Relaxed structures: amorphous Ta36Zr28Y20Sc16 oxide

A learned potential made each cell by melting and quenching, and DFT then relaxed it at 0 K.

A cell of the glass, with its volume free (O66Sc5Ta12Y7Zr9), relaxed in r2SCAN+rVV10:
99
Lattice="10.9215 0 0 0 10.9215 0 0 0 10.9215" pbc="T T T"
Zr 7.629 9.475 0.043
O 8.982 0.494 0.129
O 3.496 9.791 0.396
O 7.678 3.006 0.668
O 5.005 4.083 0.744
O 3.549 1.713 0.844
Y 5.041 6.494 0.878
Zr 1.487 9.455 0.951
O 2.054 7.345 1.143
Sc 4.812 0.248 1.294
Zr 9.69 6.983 1.282
O 10.557 8.734 1.316
Ta 3.333 3.4 1.519
O 0.977 0.323 1.689
Ta 8.333 1.327 1.691
O 9.98 2.56 1.928
O 7.71 10.253 1.952
O 6.391 1.444 2.096
O 8.172 5.465 2.144
Zr 6.424 3.529 2.241
O 3.168 5.401 2.27
O 5.786 7.79 2.639
O 1.745 2.893 2.651
O 0.131 6.04 2.752
O 8.51 7.84 2.786
Ta 0.41 1.611 2.934
O 5.778 5.39 2.879
O 4.637 10.209 3.029
O 4.444 3.287 3.149
Ta 1.919 6.682 3.062
O 9.343 0.634 3.332
O 1.604 8.594 3.252
Y 9.685 4.362 3.531
O 7.882 2.981 3.592
Ta 7.186 6.618 3.561
Zr 8.548 9.624 3.819
O 3.712 7.204 4.025
Ta 4.91 8.804 4.129
Zr 4.234 5.123 4.345
O 1.115 0.39 4.398
O 10.704 2.645 4.62
O 10.287 9.099 4.621
O 1.998 5.492 4.687
O 6.972 8.349 4.67
O 8.528 5.823 4.756
Ta 1.167 9.421 4.976
O 3.165 9.433 5.101
O 6.002 5.966 5.224
Y 8.523 1.721 5.382
O 8.111 10.552 5.597
O 5.407 9.777 5.75
O 4.238 3.754 5.769
Y 1.225 1.715 6.233
O 1.201 7.901 6.268
O 8.53 3.653 6.368
Zr 7.572 5.453 6.569
Sc 1.45 5.855 6.67
O 3.475 1.461 6.833
O 1.433 10.404 6.787
Zr 3.808 10.389 6.827
O 6.308 1.799 6.877
Y 7.116 9.123 6.989
O 10.158 1.674 7.179
O 10.359 5.386 7.208
Ta 4.794 2.902 7.33
O 3.34 5.982 7.269
O 8.061 7.199 7.306
O 1.103 3.619 7.45
O 5.867 4.672 7.628
Ta 9.807 3.6 7.912
O 10.244 9.141 8.047
O 5.456 7.802 8.079
Ta 1.183 8.834 8.156
O 5.387 10.477 8.156
O 3.108 9.197 8.336
Ta 4.764 6.171 8.508
O 3.434 3.556 8.606
O 8.46 4.852 8.713
O 1.11 6.98 8.686
Zr 6.75 0.986 8.842
Y 9.623 6.872 8.833
O 8.377 2.235 8.851
O 8.007 10.188 8.944
O 1.46 1.257 8.986
Y 10.091 0.349 9.087
O 5.627 2.575 9.255
Ta 1.707 3.032 9.254
O 10.735 3.341 9.599
Sc 4.659 9.291 9.741
Sc 7.005 3.932 9.86
O 0.938 9.651 9.923
O 6.057 5.7 9.981
O 3.652 6.686 10.005
Sc 1.697 6.124 10.53
O 8.584 7.731 10.621
O 6.024 10.904 10.597
O 10.659 6.03 10.714
O 2.14 4.099 10.917
O 5.969 8.345 10.91

A cell of the glass, with its volume free (O66Sc6Ta12Y6Zr9), relaxed in r2SCAN+rVV10:
99
Lattice="10.7711 0 0 0 10.7711 0 0 0 10.7711" pbc="T T T"
O 10.361 6.53 0.127
O 9.761 10.274 0.119
Y 5.007 6.538 0.208
Ta 1.396 6.894 0.209
Sc 8.473 1.247 0.303
O 5.576 8.807 0.305
Zr 5.851 2.942 0.428
O 8.389 8.312 0.398
Ta 8.529 6.331 0.746
O 2.983 8.209 0.689
O 1.251 4.859 1.088
O 3.82 10.558 1.209
O 1.262 0.302 1.279
O 3.832 3.416 1.252
O 6.628 1.21 1.408
O 0.715 8.359 1.386
O 9.185 4.687 1.664
O 6.827 6.486 1.68
Zr 2.751 1.751 1.906
Zr 9.65 9.282 1.996
O 3.965 6 2.108
Ta 2.181 9.515 2.071
Y 5.948 9.978 2.096
O 9.232 0.843 2.199
O 6.125 3.715 2.4
Ta 0.034 4.277 2.536
O 1.075 2.584 2.62
O 9.171 7.303 2.596
Ta 4.432 4.413 2.984
O 7.922 9.409 3.196
Y 7.654 2.224 3.283
O 0.422 9.836 3.364
O 2.8 0.209 3.471
O 2.624 8.372 3.527
Sc 10.65 1.118 3.61
O 5.644 8.317 3.579
O 3.739 2.682 3.653
Zr 7.444 7.223 3.651
O 9.705 3.11 3.839
O 0.297 5.367 3.948
O 6.308 0.461 4.004
O 5.69 5.651 4.042
Sc 4.135 7.217 4.286
O 3.27 5.214 4.55
O 8.899 0.733 4.784
O 8.134 5.689 4.992
Y 4.533 1.183 5.08
O 6.644 3.075 5.054
Ta 7.59 10.19 5.145
Zr 1.98 9.658 5.21
O 0.535 0.55 5.535
O 8.058 8.375 5.503
Sc 10.176 4.319 5.555
Ta 6.51 4.825 5.652
O 1.319 3.61 5.895
O 3.653 8.429 5.857
O 0.743 8.543 6.24
O 3.032 0.231 6.299
Ta 2.796 4.6 6.339
O 5.932 6.869 6.289
O 5.966 10.231 6.332
O 4.757 4.375 6.486
O 9.623 2.774 6.912
O 8.166 0.186 7.022
Ta 10.224 0.992 6.998
O 9.916 5.68 7.01
O 5.058 1.823 7.099
O 2.244 6.153 7.062
Sc 8.024 6.909 7.157
Zr 5.153 8.431 7.268
O 7.222 4.877 7.436
Zr 0.478 7.15 7.56
Ta 6.508 0.77 8.024
O 0.983 1.464 8.058
O 7.269 2.456 8.199
O 9.475 7.86 8.204
Y 3.201 1.254 8.258
O 3.095 3.647 8.283
Sc 5.499 3.634 8.279
O 6.995 8.373 8.265
O 10.151 10.435 8.453
O 4.903 10.315 8.631
Y 8.978 3.876 8.928
O 4.199 7.847 9.026
O 0.541 4.501 9.199
O 1.304 7.7 9.332
Zr 8.598 9.217 9.345
O 7.396 0.141 9.635
O 5.103 1.937 9.586
O 2.43 10.391 9.599
O 8.064 5.793 9.823
Zr 0.547 0.603 10.008
O 10 2.098 10.041
Ta 2.098 4.049 9.965
O 5.47 4.619 10.021
Ta 4.027 9.416 10.115
O 2.923 5.76 10.265
O 2.098 2.202 10.545
O 7.752 3.108 10.725

A cell of the glass, with its volume free (O68Sc5Ta12Y7Zr10), relaxed in r2SCAN+rVV10:
102
Lattice="11.0415 0 0 0 11.0415 0 0 0 11.0415" pbc="T T T"
O 10.458 9.701 0.011
Sc 1.82 6.199 0.2
O 6.379 8.053 0.37
O 4.189 10.086 0.387
O 0.151 4.711 0.832
O 8.723 4.838 0.867
Ta 7.281 6.4 0.852
O 9.929 1.756 1.026
O 5.886 5.175 0.953
O 3.704 2.826 1.051
Ta 5.966 9.835 1.111
Ta 0.877 9.259 1.175
Zr 3.202 0.753 1.355
O 7.746 10.66 1.437
O 0.597 7.52 1.801
O 2.617 5.544 1.873
O 5.125 0.612 1.994
Zr 9.979 3.615 2.16
Ta 9.078 0.591 2.323
O 7.803 7.035 2.434
O 2.074 10.208 2.418
O 10.581 10.39 2.611
O 8.035 2.321 2.67
Sc 2.667 3.7 2.685
O 5.758 9.125 2.783
O 2.256 1.649 2.969
O 0.605 4.078 3.236
Y 5.915 2.116 3.386
O 10.366 1.735 3.556
O 4.637 3.88 3.559
Y 1.387 6.392 3.576
O 9.032 4.389 3.798
Zr 0.98 0.325 3.976
O 8.12 0.307 4.084
Y 6.873 7.988 4.202
O 6.099 6.052 4.524
O 2.532 4.591 4.623
O 3.439 7.035 4.577
O 1.016 8.379 4.552
O 8.971 7.43 4.711
Sc 8.871 2.446 4.761
Ta 4.364 5.4 4.781
O 5.562 0.57 5.115
O 6.88 2.989 5.328
Sc 0.803 3.714 5.36
Zr 9.067 5.531 5.425
O 0.089 5.883 5.451
O 2.421 10.836 5.535
O 0.819 1.72 5.607
Zr 10.452 8.452 5.656
O 10.828 10.47 5.66
Ta 7.273 0.1 5.807
O 7.476 9.32 5.974
Y 2.657 8.575 6.118
O 9.817 3.645 6.161
O 8.706 1.248 6.447
O 4.658 9.482 6.63
O 4.635 5.054 6.659
O 7.514 5.118 6.729
Zr 4.033 0.438 6.833
O 4.781 2.352 6.865
Ta 6.08 3.656 6.94
Ta 0.84 0.383 7.114
O 1.492 4.078 7.173
O 0.515 8.191 7.268
O 9.428 6.791 7.357
O 2.796 6.739 7.552
O 5.898 7.253 7.587
O 6.601 0.219 7.675
O 2.425 1.48 7.721
Y 0.636 6.01 7.735
Sc 9.25 2.646 7.87
O 2.152 10.065 7.897
O 0.082 1.96 8.243
O 7.151 2.741 8.187
Zr 7.648 6.446 8.299
Zr 5.953 9.283 8.266
O 10.666 10.578 8.379
Ta 4.363 6.363 8.523
O 7.826 8.537 8.617
Ta 1.883 3.088 8.844
O 4.446 10.955 8.825
O 9.436 4.395 8.958
O 5.913 5.078 8.95
O 3.675 3.49 9.145
Y 9.946 8.672 9.119
O 4.381 8.215 9.237
Ta 6.886 1.14 9.458
O 8.713 1.314 9.59
O 1.062 4.777 9.586
Zr 3.036 9.734 9.731
O 10.98 6.885 9.953
O 3.667 5.84 10.228
O 6.579 10.452 10.169
Y 10.861 0.84 10.268
O 8.451 6.611 10.253
O 1.465 2.256 10.476
Ta 10.047 5.291 10.467
O 6.029 2.341 10.599
Zr 4.782 3.95 10.793
O 2.026 8.287 10.91
O 1.783 10.841 11.001

A cell of the glass, with its volume free (O66Sc5Ta12Y7Zr9), relaxed in r2SCAN+rVV10:
99
Lattice="10.7694 0 0 0 10.7694 0 0 0 10.7694" pbc="T T T"
O 8.299 1.105 0.007
Y 1.676 5.404 0.122
Zr 9.172 6.853 0.083
Sc 3.981 2.805 0.188
O 4.416 9.423 0.159
Ta 7.221 2.65 0.295
O 5.58 1.064 0.526
O 4.257 6.444 0.51
O 8.284 4.136 0.564
O 8.02 9.158 0.698
Ta 6.169 9.949 0.689
O 5.621 3.76 0.933
O 2.33 3.542 1.04
O 2.178 9.275 0.98
Sc 6.152 5.891 1.167
O 10.216 8.139 1.271
Sc 3.315 0.195 1.392
O 10.482 5.579 1.375
Ta 3.621 7.911 1.525
Zr 0.358 9.956 1.494
O 1.428 0.898 1.74
O 1.966 6.88 1.708
O 5.87 8.097 1.721
O 8.036 6.531 1.855
O 10.723 3.031 2.144
O 7.336 2.303 2.269
O 3.671 1.976 2.492
Sc 9.257 4.309 2.474
O 6.71 10.428 2.543
Ta 1.646 2.655 2.705
Zr 7.777 8.374 2.839
O 9.416 10.654 2.815
Zr 0.225 6.931 2.894
O 4.014 9.737 2.896
Y 5.411 3.061 3.183
O 5.74 5.182 3.159
O 3.839 7.199 3.297
O 0.948 9.153 3.288
Ta 8.015 1.012 3.62
O 2.041 4.227 3.709
O 9.494 8.075 3.883
O 8.997 2.665 3.98
O 9.889 5.493 3.998
O 7.087 7.181 4.343
O 6.276 1.433 4.448
O 1.035 1.715 4.55
Zr 5.314 10.3 4.483
Zr 5.184 6.53 4.593
O 1.41 6.896 4.574
O 7.426 9.789 4.643
Sc 10.324 9.857 4.627
Y 2.622 8.786 4.724
O 3.549 0.204 5.289
O 4.856 8.49 5.26
O 9.023 0.594 5.411
Zr 1.742 5.151 5.441
Zr 10.141 2.386 5.68
Y 8.9 6.816 5.673
O 3.838 5.431 5.756
O 1.135 10.112 5.837
O 2.541 3.114 6.098
O 0.023 4.197 6.321
O 9.578 8.946 6.29
Ta 2.198 1.048 6.377
O 8.278 2.769 6.577
Ta 7.784 10.028 6.595
O 5.529 3.465 6.722
O 2.375 7.948 6.811
O 6.024 10.636 6.794
O 7.127 5.675 6.876
O 10.639 6.631 7.121
O 7.374 8.261 7.143
O 0.494 1.607 7.256
Ta 3.79 3.794 7.433
Ta 7.23 3.826 7.572
O 2.171 5.242 7.641
O 3.632 1.742 7.653
Y 0.477 8.763 7.737
O 8.73 0.095 8.067
Ta 3.25 6.954 8.096
O 2.198 10.559 8.056
Ta 10.68 4.955 8.198
O 4.788 5.672 8.191
Zr 6.351 7.029 8.34
O 8.874 4.575 8.43
O 4.7 8.258 8.35
Y 4.408 10.581 8.668
O 6.702 2.981 9.215
O 0.728 3.641 9.315
O 3.55 3.738 9.308
O 9.394 8.436 9.331
Y 1.215 1.483 9.424
O 2.212 7.321 9.525
O 6.669 9.999 9.571
O 10.697 6.151 9.694
Ta 8.734 10.173 9.825
O 7.162 6.561 10.086
O 3.172 1.067 10.299
O 10.607 10.649 10.263

A cell of the glass, with its volume free (O66Sc6Ta12Y6Zr9), relaxed in r2SCAN+rVV10:
99
Lattice="10.8554 0 0 0 10.8554 0 0 0 10.8554" pbc="T T T"
Y 5.481 4.85 0.172
O 0.538 10.004 0.204
O 5.642 0.648 0.353
O 7.194 6.345 0.556
O 3.722 6.311 0.704
O 3.719 3.281 0.849
O 9.159 4.124 0.801
O 0.421 6.206 0.789
O 5.305 8.855 0.842
O 1.72 1.519 1.19
Y 9.338 9.532 1.175
Sc 10.324 2.389 1.258
Ta 2.004 10.474 1.421
O 9.037 0.84 1.539
Zr 9.008 6.105 1.534
O 2.658 8.495 1.755
O 6.199 3.77 1.925
Ta 5.569 10.325 2.021
O 0.73 3.695 2.078
Zr 1.749 6.5 2.197
O 3.71 0.088 2.288
Ta 2.564 3.072 2.285
O 9.372 7.848 2.543
O 7.387 9.802 2.528
O 6.295 1.127 2.947
O 2.632 4.879 3.009
O 1.118 10.336 3.071
O 7.709 5.704 3.228
O 10.698 5.789 3.344
Zr 8.401 0.794 3.497
Ta 5.915 2.944 3.486
O 10.139 2.021 3.564
O 4.015 2.622 3.598
O 5.09 9.237 3.573
O 1.396 7.704 3.798
O 9.582 10.048 3.938
O 1.665 2.279 3.983
Y 2.999 9.226 4.113
Zr 0.381 4.055 4.195
O 7.678 2.674 4.392
Zr 10.315 7.899 4.35
Y 6.942 8.838 4.564
Zr 0.407 0.523 4.801
O 5.654 4.361 4.798
Ta 6.991 5.716 4.932
O 8.414 7.27 5.244
O 2.446 0.12 5.279
O 7.337 10.799 5.313
O 5.793 7.067 5.433
Zr 3.071 2.029 5.503
O 9.757 4.146 5.523
O 4.931 1.182 5.576
O 1.881 4.423 5.691
O 3.128 7.79 5.823
O 0.228 9.411 5.811
O 9.463 1.074 5.887
O 10.753 6.815 6.1
Ta 8.637 2.732 6.176
O 1.046 1.879 6.492
O 7.615 4.853 6.551
O 5.59 9.389 6.647
Ta 6.119 0.376 6.747
Sc 1.381 7.903 6.841
O 6.922 2.353 7
O 3.884 3.15 7.01
Sc 9.178 6.18 7.094
Zr 4.533 7.729 7.179
Ta 2.668 4.709 7.353
O 4.445 5.631 7.43
Y 9.424 9.667 7.388
Sc 5.782 3.994 7.749
O 9.601 2.859 7.873
O 2.764 9.201 7.924
O 8.303 7.767 8.019
O 7.694 10.833 8.01
O 1.832 6.28 8.056
Ta 0.566 2.027 8.405
O 10.808 0.136 8.467
O 0.191 8.525 8.485
O 5.376 0.694 8.61
O 1.762 3.578 8.587
O 9.925 5.449 8.848
O 2.127 0.961 9.009
O 7.118 4.764 9.222
Ta 1.555 9.863 9.208
O 4.954 7.714 9.286
O 4.898 3.493 9.421
Zr 8.87 3.861 9.66
Sc 0.283 6.826 9.748
Ta 6.971 0.472 9.779
Sc 7.537 7.643 9.889
O 7.838 2.049 9.982
Y 3.892 1.721 10.089
O 10.637 2.493 10.118
O 2.011 7.994 10.09
O 7.745 9.697 10.425
O 3.123 10.142 10.573
O 9.353 7.564 10.746
Ta 3.792 8.036 10.819

A cell of the glass, with its volume free (O68Sc5Ta12Y7Zr10), relaxed in r2SCAN+rVV10:
102
Lattice="10.8844 0 0 0 10.8844 0 0 0 10.8844" pbc="T T T"
Y 1.136 2.851 0.016
O 1.369 5.124 0.206
Y 4.598 10.304 0.164
O 3.534 3.537 0.404
O 9.337 9.121 0.462
O 0.304 0.676 0.696
Ta 7.125 1.568 0.771
Ta 9.188 4.802 0.766
O 7.791 3.437 1.042
Sc 3.118 5.564 1.068
O 6.553 10.638 1.182
O 10.308 3.291 1.343
Ta 5.879 7.138 1.359
O 2.436 7.342 1.413
Y 0.285 7.367 1.487
O 4.619 8.582 1.569
O 8.529 1.038 1.936
O 5.017 5.565 1.933
O 7.646 5.869 1.9
O 5.829 2.299 2.043
O 2.975 10.829 1.989
O 1.831 2.344 2.051
O 0.969 9.354 2.085
Zr 8.28 9.839 2.228
O 10.164 5.547 2.312
Ta 1.057 0.456 2.442
Y 3.88 2.958 2.82
O 6.81 8.212 2.767
Zr 2.914 8.811 2.768
O 2.341 4.791 3.046
O 9.487 8.186 2.959
Zr 0.399 3.685 3.058
Zr 7.063 3.76 3.169
O 10.126 10.547 3.328
Sc 8.124 6.887 3.64
O 1.305 7.421 3.674
O 0.373 1.771 3.846
O 9.254 3.508 3.781
O 7.637 10.369 4.113
O 5.297 4.082 4.212
Zr 0.015 8.865 4.291
O 4.202 9.467 4.278
O 1.677 10.179 4.28
O 7.157 2.219 4.396
O 3.906 6.774 4.357
Y 9.114 1.336 4.479
O 7.579 5.191 4.618
O 3.692 1.832 4.682
Ta 2.281 5.945 4.725
O 0.475 4.805 4.877
Zr 6.117 9.449 4.988
O 9.485 6.895 5.306
O 6.851 7.537 5.35
Zr 3.219 0.081 5.479
Zr 9.436 4.706 5.493
Sc 5.499 5.781 5.472
O 3.1 4.749 5.929
Y 5.673 2.339 5.965
O 5.134 0.03 6.103
O 1.525 7.207 6.168
O 9.517 2.64 6.329
O 10.429 9.224 6.283
O 7.355 9.601 6.713
O 2.013 1.333 6.8
O 6.357 4.463 6.808
Zr 8.598 8.009 6.8
Sc 2.44 3.301 7.173
O 2.3 9.816 7.179
O 7.173 1.321 7.315
O 4.802 6.719 7.3
O 9.099 4.913 7.525
Ta 0.963 8.417 7.501
O 4.344 2.68 7.705
O 0.558 3.871 7.744
O 7.565 6.907 8.137
Ta 9.752 2.975 8.192
O 10.307 7.405 8.204
Ta 7.179 10.707 8.368
Ta 1.746 0.409 8.51
Ta 7.23 4.914 8.451
O 2.89 4.741 8.756
Ta 3.859 6.359 8.809
O 2.168 7.348 8.765
O 8.679 9.399 8.762
O 10.769 1.429 8.907
O 7.928 3.202 8.856
O 0.493 9.823 8.946
Y 0.564 5.618 9.119
O 5.645 10.093 9.11
O 2.429 2.228 9.213
O 5.427 4.619 9.314
Ta 4.326 3.038 9.6
O 2.944 10.676 9.725
O 10.118 3.982 9.934
Zr 8.537 7.636 9.936
O 8.073 0.75 9.993
O 7.9 5.539 10.207
Sc 9.919 10.663 10.173
O 5.453 1.716 10.325
O 4.453 6.731 10.549
O 10.033 6.504 10.735
O 6.82 7.948 10.828
